Relaxed structures from a DFT study of the intrinsic stacking fault on (111) in a random zinc-blende InP0.75As0.25 alloy

They can include metastable forms and reference structures, such as a clean host or a free molecule. Learned potentials proposed many of the starting structures, and made any amorphous part.

The alloy (18 As, 72 In and 54 P atoms), relaxed in r2SCAN:
144
Lattice="12.6358 -7.2953 0 0 14.5906 0 2.106 1.2159 20.6515" pbc="T T T"
In 10.568 -6.037 0.386
In 8.473 -2.41 0.448
In 12.657 -2.437 0.356
In 2.098 1.232 0.449
In 6.309 1.215 0.431
In 10.558 1.223 0.423
In 4.207 4.843 0.44
In 8.41 4.803 0.422
In 12.59 4.9 0.38
In 4.204 -2.364 0.472
In 2.114 8.46 0.462
In 6.265 8.478 0.486
P 8.396 -2.42 3.012
As 12.654 -2.429 2.987
P 2.135 1.22 3.02
P 6.301 1.21 2.996
P 10.527 1.218 2.986
P 8.381 4.844 2.984
P 4.227 4.852 3.008
As 12.651 4.856 3.003
P 2.13 8.5 3.026
P 6.294 8.504 3.043
As 10.517 8.53 3.009
P 4.223 12.17 3.035
In 10.488 -1.201 3.835
In 8.409 2.421 3.8
In 10.468 6.043 3.842
In 12.687 -4.89 3.923
In 6.313 -1.2 3.877
In 4.225 2.438 3.882
In 12.642 2.373 3.87
In 2.165 6.09 3.891
In 6.306 6.074 3.876
In 4.209 9.741 3.876
In 8.367 9.762 3.896
In 2.153 13.404 3.907
As 8.397 2.429 6.431
P 12.678 2.431 6.438
P 4.219 9.728 6.447
P 12.663 -4.872 6.486
P 6.293 -1.225 6.454
As 10.539 -1.235 6.467
P 4.197 2.434 6.46
P 2.142 6.071 6.459
P 6.279 6.1 6.45
As 10.53 6.099 6.469
P 8.396 9.729 6.47
P 2.127 13.383 6.479
In 8.366 -2.452 7.334
In 12.709 -2.459 7.329
In 2.116 1.213 7.34
In 6.262 1.185 7.332
In 10.579 1.256 7.303
In 12.683 4.842 7.322
In 4.22 4.853 7.335
In 8.358 4.9 7.315
In 2.129 8.5 7.274
In 6.303 8.513 7.33
In 10.528 8.583 7.341
In 4.21 12.141 7.308
P 8.404 -2.463 9.898
P 12.665 -2.471 9.9
P 2.113 1.223 9.91
P 6.277 1.201 9.903
As 10.53 1.225 9.928
P 4.208 4.843 9.911
As 8.402 4.892 9.941
P 12.654 4.893 9.896
As 2.127 8.505 9.912
P 6.322 8.521 9.91
P 10.54 8.545 9.915
P 4.222 12.153 9.879
In 10.538 -1.289 10.694
In 6.312 -1.224 10.717
In 2.132 13.381 10.708
In 12.649 -4.876 10.776
In 4.204 2.426 10.78
In 8.349 2.408 10.79
In 12.656 2.5 10.803
In 2.11 6.022 10.789
In 6.248 6.118 10.803
In 10.578 6.129 10.768
In 8.424 9.714 10.772
In 4.263 9.758 10.79
P 12.644 -4.87 13.346
As 6.313 -1.228 13.345
As 10.545 -1.236 13.319
P 4.206 2.47 13.349
P 8.401 2.471 13.346
P 10.523 6.096 13.336
P 8.427 9.689 13.34
As 2.104 13.377 13.339
P 12.65 2.455 13.354
P 2.133 6.067 13.352
P 6.296 6.083 13.364
P 4.221 9.702 13.357
In 10.529 3.662 14.147
In 10.529 -3.709 14.208
In 12.688 0.024 14.154
In 4.21 0.071 14.236
In 8.436 0.062 14.187
In 2.094 3.651 14.215
In 6.303 3.665 14.217
In 4.213 7.289 14.225
In 8.406 7.271 14.19
In 12.597 7.311 14.222
In 2.126 10.904 14.229
In 6.33 10.874 14.218
P 10.532 -3.693 16.766
P 4.197 0.021 16.794
As 8.4 0 16.81
As 12.67 0.001 16.786
P 2.108 3.64 16.781
P 6.286 3.66 16.786
As 10.521 3.674 16.781
P 4.223 7.293 16.795
P 8.397 7.29 16.762
P 12.644 7.308 16.785
P 6.317 10.899 16.774
P 2.132 10.953 16.789
In 8.423 -2.505 17.604
In 12.628 -2.488 17.632
In 2.101 1.227 17.636
In 4.196 4.868 17.638
In 12.683 4.894 17.645
In 10.51 8.476 17.59
In 4.243 12.169 17.577
In 10.538 1.22 17.716
In 6.257 1.253 17.681
In 8.361 4.89 17.661
In 2.172 8.548 17.673
In 6.318 8.494 17.658
As 8.427 -2.43 20.235
P 12.65 -2.411 20.193
P 2.12 1.244 20.201
P 6.302 1.254 20.244
P 8.401 4.848 20.225
P 4.225 4.855 20.205
P 12.63 4.855 20.21
P 2.12 8.513 20.23
P 6.307 8.475 20.232
As 10.523 8.498 20.214
As 4.214 12.153 20.207
P 10.544 1.235 20.273

The alloy (18 As, 72 In and 54 P atoms), relaxed in r2SCAN:
144
Lattice="12.6358 -7.2953 0 0 14.5906 0 -2.106 1.2159 20.6516" pbc="T T T"
In 10.567 -6.039 0.39
In 8.473 -2.411 0.444
In 2.092 1.231 0.443
In 6.309 1.214 0.434
In 10.558 1.223 0.423
In 4.203 4.847 0.445
In 8.409 4.803 0.416
In 0.02 4.859 0.353
In 12.585 4.899 0.388
In 4.199 -2.366 0.472
In 2.111 8.462 0.458
In 6.26 8.48 0.49
As 10.519 -6.065 3.015
P 4.222 -2.427 3.035
P 8.4 -2.421 3.005
P 2.129 1.218 3.012
P 6.308 1.209 2.999
P 10.531 1.219 2.986
P 8.386 4.845 2.976
As 0.02 4.868 2.984
P 4.225 4.861 3.013
P 2.131 8.504 3.021
P 6.293 8.507 3.048
As 0.013 12.148 3.012
In 10.489 -1.201 3.83
In 8.418 2.428 3.8
In 8.369 -4.827 3.894
In 2.154 -1.187 3.904
In 6.315 -1.209 3.87
In 0.051 2.41 3.923
In 4.219 2.436 3.859
In 10.466 6.04 3.856
In 2.158 6.101 3.895
In 6.318 6.074 3.873
In 0.012 9.662 3.88
In 4.204 9.736 3.89
P 6.297 -1.239 6.445
P 4.186 2.43 6.43
As 8.412 2.439 6.432
P 6.298 6.099 6.446
P 2.129 -1.209 6.474
As 10.538 -1.234 6.461
P 0.027 2.433 6.487
P 2.127 6.087 6.464
As 10.525 6.094 6.487
P 0.05 9.713 6.45
P 4.209 9.719 6.464
P 8.396 9.734 6.467
In 10.527 -6.002 7.334
In 8.375 -2.449 7.343
In 2.111 1.212 7.333
In 6.261 1.185 7.271
In 10.582 1.248 7.313
In 0.065 4.844 7.342
In 4.218 4.856 7.273
In 2.126 8.5 7.341
In 6.307 8.512 7.325
In 0.053 12.127 7.313
In 4.21 12.139 7.308
In 8.357 4.896 7.364
P 10.532 -6.053 9.906
P 8.429 -2.47 9.91
P 2.077 1.207 9.903
As 6.3 1.208 9.904
As 10.555 1.222 9.94
P 0.004 4.848 9.916
As 4.205 4.881 9.911
P 8.419 4.904 9.925
P 2.116 8.52 9.918
P 6.326 8.526 9.904
P 4.202 12.123 9.879
P 0.018 12.153 9.883
In 6.313 -1.288 10.719
In 10.554 6.096 10.687
In 2.113 13.367 10.706
In 10.528 -1.276 10.775
In -0.003 2.43 10.777
In 4.144 2.409 10.799
In 8.421 2.496 10.79
In 2.053 6.112 10.793
In 6.348 6.128 10.8
In 4.221 9.712 10.765
In 8.424 9.712 10.776
In 0.061 9.763 10.805
As 6.329 -1.234 13.337
P 10.555 -1.232 13.342
P -0.005 2.468 13.346
P 8.429 2.452 13.345
As 10.528 6.083 13.325
P 4.217 9.691 13.336
P 8.428 9.72 13.346
As 2.104 13.364 13.337
P 4.19 2.474 13.352
P 2.09 6.081 13.357
P 6.304 6.098 13.359
P 0.012 9.703 13.367
In 10.518 -3.646 14.21
In 8.479 0.025 14.154
In -0.002 0.068 14.23
In 4.219 0.066 14.194
In 10.544 3.61 14.217
In 2.09 3.666 14.219
In 6.317 3.66 14.157
In 0.002 7.284 14.216
In 4.189 7.277 14.2
In 8.388 7.311 14.222
In 2.123 10.878 14.219
In 6.315 10.88 14.214
P 10.536 -3.657 16.778
P -0.01 0.021 16.789
As 4.191 0.001 16.816
As 8.463 -0.001 16.786
P 2.077 3.659 16.787
As 6.312 3.675 16.789
P 10.558 3.658 16.779
P 0.015 7.292 16.788
P 4.187 7.292 16.769
P 8.435 7.308 16.784
P 2.109 10.901 16.774
P 6.324 10.898 16.77
In 10.528 -6.07 17.634
In 8.421 -2.49 17.632
In -0.014 4.869 17.637
In 8.477 4.894 17.645
In 6.302 8.476 17.593
In 4.214 12.086 17.607
In 0.031 12.17 17.572
In 6.332 1.219 17.718
In 2.047 1.253 17.684
In 10.6 1.254 17.667
In 4.149 4.891 17.664
In 2.105 8.496 17.658
P 10.538 -6.054 20.2
As 4.212 -2.43 20.237
P 8.437 -2.414 20.193
P 10.542 1.219 20.225
P 2.087 1.253 20.247
P 4.184 4.848 20.229
P 0.011 4.855 20.204
P 8.416 4.854 20.209
P 2.09 8.477 20.231
As 6.306 8.5 20.217
As -0.005 12.155 20.204
P 6.331 1.235 20.274

The alloy (18 As, 72 In and 54 P atoms), relaxed in r2SCAN:
144
Lattice="12.6358 -7.2953 0 0 14.5906 0 0 -2.4318 20.6521" pbc="T T T"
In 10.567 -6.043 0.384
In 8.474 -2.414 0.443
In 2.097 1.228 0.442
In 6.311 1.216 0.436
In 10.559 1.226 0.418
In 4.206 4.842 0.438
In 8.408 4.8 0.42
In 0.021 4.856 0.357
In 12.587 4.895 0.388
In 4.2 -2.37 0.465
In 2.109 8.461 0.465
In 6.26 8.474 0.494
As 10.517 -6.068 3.008
P 4.217 -2.426 3.026
P 8.399 -2.421 3.005
P 2.135 1.219 3.012
P 6.306 1.22 3.002
P 10.531 1.23 2.981
P 8.383 4.842 2.981
As 0.021 4.868 2.989
P 4.229 4.856 3.006
P 2.126 8.508 3.029
As 0.013 12.145 3.014
P 6.29 8.501 3.054
In 10.488 -1.187 3.818
In 8.42 2.426 3.813
In 8.369 -4.831 3.889
In 2.152 -1.186 3.902
In 6.307 -1.202 3.851
In 0.051 2.402 3.914
In 4.219 2.441 3.876
In 10.465 6.036 3.85
In 2.171 6.098 3.886
In 6.314 6.066 3.882
In 0.006 9.663 3.899
In 4.204 9.742 3.89
P 6.28 -1.227 6.422
As 10.537 -1.214 6.445
As 8.414 2.436 6.449
P 8.401 -4.863 6.462
P 2.126 -1.205 6.472
P 0.029 2.418 6.476
P 4.185 2.437 6.453
P 2.15 6.079 6.453
P 6.293 6.081 6.458
As 10.525 6.087 6.479
P 0.037 9.718 6.473
P 4.21 9.732 6.464
In 10.533 -6.015 7.331
In 4.207 -2.435 7.315
In 8.363 -2.436 7.281
In 2.113 1.207 7.347
In 6.26 1.183 7.283
In 0.067 4.844 7.275
In 4.219 4.853 7.337
In 2.128 8.492 7.316
In 6.305 8.502 7.305
In 0.053 12.142 7.329
In 10.575 1.248 7.366
In 8.366 4.895 7.376
P 10.545 -6.103 9.901
P 4.182 -2.442 9.89
As 8.405 -2.432 9.912
P 2.101 1.198 9.92
As 6.3 1.232 9.918
P 10.547 1.26 9.927
As 0.028 4.859 9.912
P 4.221 4.87 9.916
P 8.423 4.886 9.939
P 2.119 8.507 9.885
P 6.306 8.477 9.877
P 0.014 12.165 9.902
In 8.42 -4.934 10.711
In 0.034 9.74 10.722
In 4.217 9.721 10.701
In 2.105 -1.224 10.773
In 6.244 -1.24 10.802
In 10.54 -1.154 10.779
In 0 2.378 10.791
In 4.151 2.464 10.797
In 8.458 2.473 10.788
In 2.162 6.11 10.794
In 6.315 6.071 10.78
In 10.543 6.07 10.755
As 8.436 -4.883 13.332
P 2.102 -1.18 13.344
P 10.539 -1.197 13.336
P 6.319 6.045 13.346
P 10.539 6.075 13.331
As 0.001 9.73 13.35
As 4.21 9.716 13.333
P 6.295 -1.177 13.354
P 0.026 2.418 13.353
P 4.193 2.433 13.36
P 8.411 2.446 13.351
P 2.116 6.054 13.36
In 12.625 -7.295 14.211
In 6.326 -3.585 14.194
In 10.582 -3.622 14.154
In 4.196 0.018 14.219
In 8.426 0.009 14.152
In 2.109 3.639 14.222
In 6.296 3.626 14.197
In 10.49 3.669 14.218
In 4.223 7.231 14.22
In 8.426 7.232 14.208
In 0.014 7.251 14.222
In 2.111 11.015 14.237
As 6.295 -3.645 16.816
As 10.566 -3.643 16.787
P 0.005 -0.007 16.778
P 4.181 0.014 16.787
As 8.418 0.029 16.784
P 2.12 3.648 16.793
P 6.291 3.647 16.767
P 10.538 3.666 16.782
P 0.025 7.307 16.782
P 4.212 7.256 16.775
P 8.43 7.252 16.766
P 2.096 10.967 16.794
In 10.526 -6.134 17.631
In 2.09 1.223 17.637
In 10.581 1.252 17.642
In 8.405 4.831 17.594
In 12.633 4.875 17.636
In 6.319 8.438 17.605
In 2.134 8.524 17.573
In 4.154 -2.392 17.685
In 8.435 -2.426 17.72
In 6.256 1.245 17.659
In 0.068 4.903 17.672
In 4.21 4.851 17.66
P 10.545 -6.064 20.193
P 4.198 -2.396 20.248
P 2.118 1.204 20.204
P 6.293 1.198 20.224
P 10.523 1.208 20.206
P 4.196 4.827 20.235
As 8.412 4.848 20.218
P 0.013 4.863 20.23
As 2.101 8.502 20.203
As 6.32 8.506 20.236
P 0.012 12.18 20.202
P 8.438 -2.414 20.276

The alloy (18 As, 72 In and 54 P atoms), relaxed in r2SCAN:
144
Lattice="12.6358 -7.2953 0 0 14.5906 0 -2.106 1.2159 20.6522" pbc="T T T"
In 10.569 -6.04 0.397
In 8.473 -2.413 0.441
In 2.095 1.231 0.447
In 6.312 1.213 0.435
In 10.562 1.221 0.415
In 4.209 4.843 0.436
In 8.411 4.802 0.421
In 0.026 4.856 0.351
In 12.587 4.898 0.385
In 4.201 -2.368 0.472
In 2.112 8.46 0.464
In 6.262 8.481 0.489
As 10.516 -6.064 3.022
P 4.217 -2.422 3.034
P 8.392 -2.421 3.003
P 2.13 1.222 3.017
P 6.305 1.214 3.001
P 10.533 1.216 2.978
P 8.381 4.845 2.982
As 0.026 4.868 2.983
P 4.229 4.859 3.004
P 2.125 8.504 3.029
P 6.288 8.513 3.048
As 0.008 12.15 3.009
In 10.488 -1.206 3.812
In 8.422 2.422 3.794
In 8.366 -4.826 3.892
In 2.149 -1.186 3.898
In 6.308 -1.203 3.865
In 0.05 2.411 3.92
In 4.221 2.442 3.865
In 10.464 6.037 3.855
In 2.17 6.096 3.889
In 6.31 6.082 3.866
In 0.003 9.667 3.877
In 4.199 9.743 3.885
P 6.285 -1.235 6.434
As 10.545 -1.243 6.432
P 4.192 2.438 6.433
As 8.418 2.434 6.419
P 6.289 6.102 6.432
P 0.039 9.721 6.441
P 2.127 -1.213 6.461
P 0.027 2.439 6.477
P 2.145 6.072 6.451
As 10.521 6.086 6.478
P 4.209 9.73 6.454
P 8.395 9.734 6.46
In 10.527 -3.717 7.332
In 0.055 0.028 7.318
In 4.216 0.016 7.296
In 8.377 -0.04 7.285
In 10.585 3.602 7.346
In 2.114 3.658 7.327
In 6.268 3.686 7.273
In 0.063 7.306 7.282
In 4.21 7.311 7.319
In 8.355 7.322 7.331
In 2.12 10.947 7.308
In 6.3 10.943 7.317
P 10.527 -3.696 9.908
P 0.004 0.017 9.883
P 4.183 0.001 9.864
As 8.421 -0.02 9.91
P 2.097 3.637 9.903
As 6.308 3.673 9.908
P 10.569 3.662 9.91
As 0.033 7.292 9.914
P 4.218 7.312 9.896
P 8.411 7.323 9.898
P 2.113 10.947 9.885
P 6.302 10.918 9.889
In 6.247 -1.249 10.716
In 10.528 6.104 10.688
In 2.092 13.374 10.699
In 10.549 -1.292 10.787
In 0.002 2.425 10.772
In 4.167 2.401 10.768
In 8.481 2.464 10.78
In 2.175 6.045 10.791
In 6.318 6.154 10.79
In 4.199 9.727 10.76
In 8.411 9.732 10.774
In 0.022 9.772 10.801
P 8.421 -4.861 13.35
As 6.319 -1.226 13.34
P 8.444 2.447 13.342
P -0.003 2.469 13.349
P 4.197 2.467 13.334
As 10.518 6.086 13.331
P 4.21 9.69 13.338
As 2.098 13.367 13.337
P 10.561 -1.234 13.355
P 2.115 6.066 13.36
P 6.301 6.101 13.357
P 0.005 9.701 13.369
In 6.323 3.657 14.138
In 10.518 -3.648 14.215
In 8.479 0.022 14.155
In -0.007 0.07 14.232
In 4.211 0.068 14.201
In 10.545 3.611 14.227
In 2.101 3.654 14.22
In 0.018 7.276 14.203
In 4.195 7.278 14.214
In 8.381 7.319 14.222
In 2.117 10.88 14.215
In 6.305 10.886 14.212
P 10.534 -3.657 16.781
P -0.015 0.022 16.792
As 4.185 0.005 16.821
As 8.46 -0.001 16.788
P 2.08 3.656 16.787
As 6.313 3.674 16.774
P 10.555 3.66 16.786
P 0.021 7.29 16.78
P 4.187 7.295 16.78
P 8.431 7.312 16.786
P 2.103 10.902 16.771
P 6.319 10.901 16.769
In 10.525 -6.069 17.639
In 8.419 -2.49 17.635
In -0.012 4.868 17.632
In 8.472 4.897 17.643
In 6.302 8.482 17.6
In 4.208 12.087 17.604
In 0.029 12.171 17.576
In 6.329 1.222 17.716
In 2.041 1.253 17.69
In 10.604 1.251 17.662
In 4.154 4.888 17.661
In 2.103 8.498 17.661
P 10.541 -6.054 20.204
As 4.212 -2.431 20.233
P 8.44 -2.416 20.196
P 10.548 1.215 20.221
P 4.191 4.845 20.226
P 0.016 4.852 20.199
P 8.417 4.853 20.207
P 2.092 8.476 20.234
As 6.311 8.5 20.224
As -0.002 12.152 20.207
P 6.334 1.234 20.272
P 2.09 1.252 20.251

The alloy (18 As, 72 In and 54 P atoms), relaxed in r2SCAN:
144
Lattice="12.6358 -7.2953 0 0 14.5906 0 0 -2.4318 20.6517" pbc="T T T"
In 10.567 -6.039 0.398
In 8.471 -2.412 0.443
In 2.095 1.233 0.445
In 6.311 1.218 0.434
In 10.56 1.226 0.415
In 4.208 4.844 0.434
In 8.412 4.805 0.417
In 0.023 4.857 0.358
In 12.585 4.9 0.383
In 4.198 -2.366 0.472
In 2.111 8.463 0.467
In 6.26 8.483 0.49
As 10.518 -6.066 3.023
P 4.217 -2.426 3.035
P 8.391 -2.426 3.006
P 2.134 1.221 3.015
P 6.307 1.215 2.999
P 10.533 1.216 2.978
P 8.386 4.842 2.98
As 0.024 4.862 2.989
P 4.232 4.853 3.003
P 2.126 8.501 3.032
P 6.289 8.51 3.048
As 0.014 12.147 3.007
In 10.485 -1.205 3.81
In 8.423 2.42 3.795
In 8.366 -4.831 3.898
In 2.151 -1.183 3.897
In 6.307 -1.2 3.861
In 0.054 2.403 3.925
In 4.223 2.438 3.869
In 10.47 6.035 3.85
In 2.172 6.091 3.884
In 6.314 6.077 3.862
In 0.003 9.666 3.88
In 4.201 9.74 3.887
P 6.28 -1.224 6.429
As 10.537 -1.235 6.43
P 4.193 2.43 6.438
As 8.415 2.434 6.421
P 2.147 6.068 6.445
P 6.292 6.099 6.427
P 0.033 9.727 6.445
P 8.395 -4.859 6.466
P 2.127 -1.201 6.459
P 0.034 2.429 6.483
As 10.529 6.09 6.474
P 4.207 9.732 6.454
In 10.536 -3.713 7.315
In 6.299 -3.633 7.304
In 0.056 0.021 7.345
In 4.214 0.012 7.319
In 8.368 -0.037 7.297
In 10.575 3.613 7.35
In 2.119 3.656 7.331
In 6.265 3.684 7.274
In 0.065 7.304 7.268
In 4.213 7.306 7.31
In 8.361 7.31 7.329
In 2.118 10.963 7.294
P 10.545 -3.691 9.886
P 6.299 -3.645 9.873
P 0.006 0.001 9.917
P 4.181 -0.007 9.894
As 8.407 -0.016 9.926
P 2.107 3.633 9.906
As 6.302 3.665 9.909
P 10.55 3.675 9.914
As 0.038 7.289 9.897
P 4.222 7.303 9.887
P 8.418 7.303 9.897
P 2.111 10.975 9.866
In 8.412 -4.857 10.691
In 4.193 9.732 10.696
In 0.023 9.782 10.738
In 10.548 -1.288 10.767
In 2.097 -1.214 10.768
In 6.244 -1.242 10.776
In 0.011 2.422 10.767
In 4.17 2.394 10.791
In 8.472 2.469 10.798
In 2.176 6.043 10.788
In 6.319 6.144 10.79
In 10.527 6.101 10.753
As 8.436 -4.864 13.323
P 2.1 -1.181 13.346
P 6.294 -1.179 13.339
P 10.545 -1.221 13.332
P 0.028 2.427 13.341
P 10.529 6.083 13.335
As 4.201 9.719 13.336
P 4.2 2.416 13.361
P 8.416 2.446 13.364
As 12.632 2.438 13.367
P 2.124 6.036 13.36
P 6.321 6.054 13.358
In 8.431 -0.001 14.137
In 12.622 -7.288 14.198
In 6.321 -3.583 14.192
In 10.586 -3.63 14.175
In 4.198 0.006 14.224
In 2.116 3.626 14.224
In 6.296 3.626 14.193
In 10.487 3.677 14.229
In 0.018 7.24 14.207
In 4.219 7.233 14.221
In 8.422 7.25 14.208
In 2.107 11.017 14.248
As 10.568 -3.652 16.802
As 6.293 -3.646 16.814
P 0.004 -0.007 16.77
P 4.184 0.008 16.79
As 8.42 0.022 16.772
P 2.123 3.641 16.794
P 6.291 3.646 16.764
P 10.537 3.667 16.79
P 0.025 7.301 16.772
P 4.208 7.254 16.775
P 8.429 7.256 16.766
P 2.094 10.966 16.803
In 10.527 -6.141 17.64
In 2.091 1.217 17.635
In 10.581 1.247 17.635
In 8.403 4.835 17.593
In 12.631 4.879 17.637
In 6.316 8.439 17.603
In 2.13 8.52 17.575
In 4.154 -2.395 17.692
In 8.434 -2.428 17.719
In 6.261 1.242 17.655
In 4.211 4.849 17.66
In 0.072 4.901 17.671
P 10.545 -6.062 20.2
P 2.119 1.207 20.202
P 6.297 1.201 20.22
P 10.523 1.209 20.201
P 4.197 4.831 20.234
P 0.016 4.865 20.228
As 8.413 4.856 20.219
As 2.101 8.506 20.206
As 6.316 8.514 20.232
P 0.01 12.189 20.203
P 4.196 -2.393 20.253
P 8.437 -2.412 20.275

The alloy (18 As, 72 In and 54 P atoms), relaxed in r2SCAN:
144
Lattice="12.6358 -7.2953 0 0 14.5906 0 2.106 1.2159 20.6514" pbc="T T T"
In 10.565 -6.039 0.399
In 8.469 -2.413 0.441
In 12.659 -2.441 0.355
In 2.095 1.229 0.442
In 6.31 1.213 0.434
In 10.558 1.221 0.417
In 4.207 4.843 0.437
In 8.408 4.803 0.419
In 12.585 4.899 0.389
In 4.198 -2.367 0.469
In 2.11 8.459 0.47
In 6.259 8.482 0.487
P 8.395 -2.423 3.005
As 12.665 -2.429 2.986
P 2.135 1.22 3.013
P 6.309 1.214 3
P 10.534 1.216 2.98
P 8.384 4.847 2.98
P 4.234 4.858 3.004
As 12.648 4.857 3.012
P 2.127 8.504 3.034
P 6.29 8.513 3.045
As 10.519 8.527 3.025
P 4.218 12.168 3.031
In 10.49 -1.207 3.815
In 8.425 2.425 3.794
In 12.693 -4.888 3.921
In 6.309 -1.204 3.861
In 4.224 2.441 3.862
In 12.639 2.374 3.879
In 10.466 6.038 3.854
In 2.175 6.093 3.889
In 6.314 6.083 3.866
In 4.203 9.743 3.884
In 8.365 9.762 3.894
In 2.152 13.407 3.901
P 6.278 -1.238 6.429
As 10.542 -1.242 6.436
P 4.19 2.435 6.43
As 8.418 2.441 6.418
P 12.669 2.433 6.443
P 6.292 6.104 6.433
P 12.668 -4.863 6.478
P 2.149 6.068 6.45
As 10.52 6.087 6.479
P 4.21 9.73 6.452
P 8.389 9.728 6.461
P 2.125 13.38 6.464
In 10.527 -3.726 7.316
In 4.215 0.017 7.3
In 8.365 -0.035 7.272
In 12.704 0.014 7.269
In 2.116 3.655 7.334
In 6.263 3.686 7.269
In 4.213 7.311 7.318
In 8.358 7.317 7.343
In 12.686 7.318 7.33
In 2.122 10.949 7.303
In 6.299 10.943 7.322
In 10.581 3.611 7.36
P 10.528 -3.713 9.887
P 4.185 0.004 9.87
As 8.4 -0.012 9.894
As 12.68 0.001 9.898
P 2.103 3.632 9.911
As 6.298 3.671 9.904
P 10.56 3.673 9.927
P 4.225 7.313 9.895
P 8.415 7.314 9.914
P 12.635 7.303 9.899
P 6.302 10.921 9.897
P 2.121 10.952 9.877
In 10.54 -1.295 10.704
In 6.241 -1.249 10.734
In 10.527 6.109 10.749
In 2.098 13.376 10.702
In 12.64 -4.874 10.771
In 4.171 2.396 10.792
In 8.467 2.466 10.78
In 12.664 2.486 10.779
In 2.183 6.044 10.785
In 6.316 6.145 10.794
In 4.198 9.726 10.763
In 8.411 9.729 10.77
P 12.64 -4.865 13.347
As 10.551 -1.233 13.332
P 8.425 2.483 13.342
P 12.653 2.45 13.341
P 10.512 6.097 13.329
P 4.208 9.694 13.342
P 8.423 9.696 13.345
As 2.097 13.374 13.341
As 6.298 -1.227 13.363
P 4.203 2.46 13.363
P 2.15 6.066 13.354
P 6.312 6.087 13.362
In 10.525 -3.705 14.214
In 12.701 0.024 14.153
In 8.435 0.068 14.173
In 2.094 3.65 14.217
In 6.312 3.665 14.201
In 10.544 3.668 14.157
In 4.224 7.288 14.227
In 8.41 7.278 14.203
In 12.588 7.313 14.212
In 2.122 10.899 14.226
In 6.316 10.869 14.213
In 4.197 0.066 14.257
P 10.534 -3.69 16.77
P 4.194 0.021 16.81
As 8.4 0.005 16.8
As 12.676 0.001 16.786
P 2.109 3.641 16.782
P 6.292 3.659 16.774
As 10.529 3.677 16.787
P 4.231 7.294 16.796
P 8.402 7.294 16.771
P 12.642 7.31 16.778
P 6.313 10.898 16.77
P 2.133 10.953 16.786
In 8.419 -2.501 17.595
In 12.63 -2.487 17.637
In 2.095 1.229 17.64
In 4.201 4.866 17.632
In 12.689 4.899 17.647
In 10.514 8.48 17.597
In 4.241 12.166 17.581
In 10.541 1.219 17.712
In 6.26 1.256 17.68
In 8.363 4.89 17.658
In 2.177 8.548 17.672
In 6.32 8.497 17.663
As 8.42 -2.43 20.226
P 12.648 -2.415 20.198
P 2.112 1.242 20.205
P 6.301 1.252 20.244
P 8.399 4.845 20.223
P 4.226 4.852 20.199
P 12.628 4.854 20.21
P 2.12 8.51 20.229
P 6.302 8.476 20.236
As 10.519 8.5 20.221
As 4.205 12.15 20.21
P 10.542 1.233 20.27
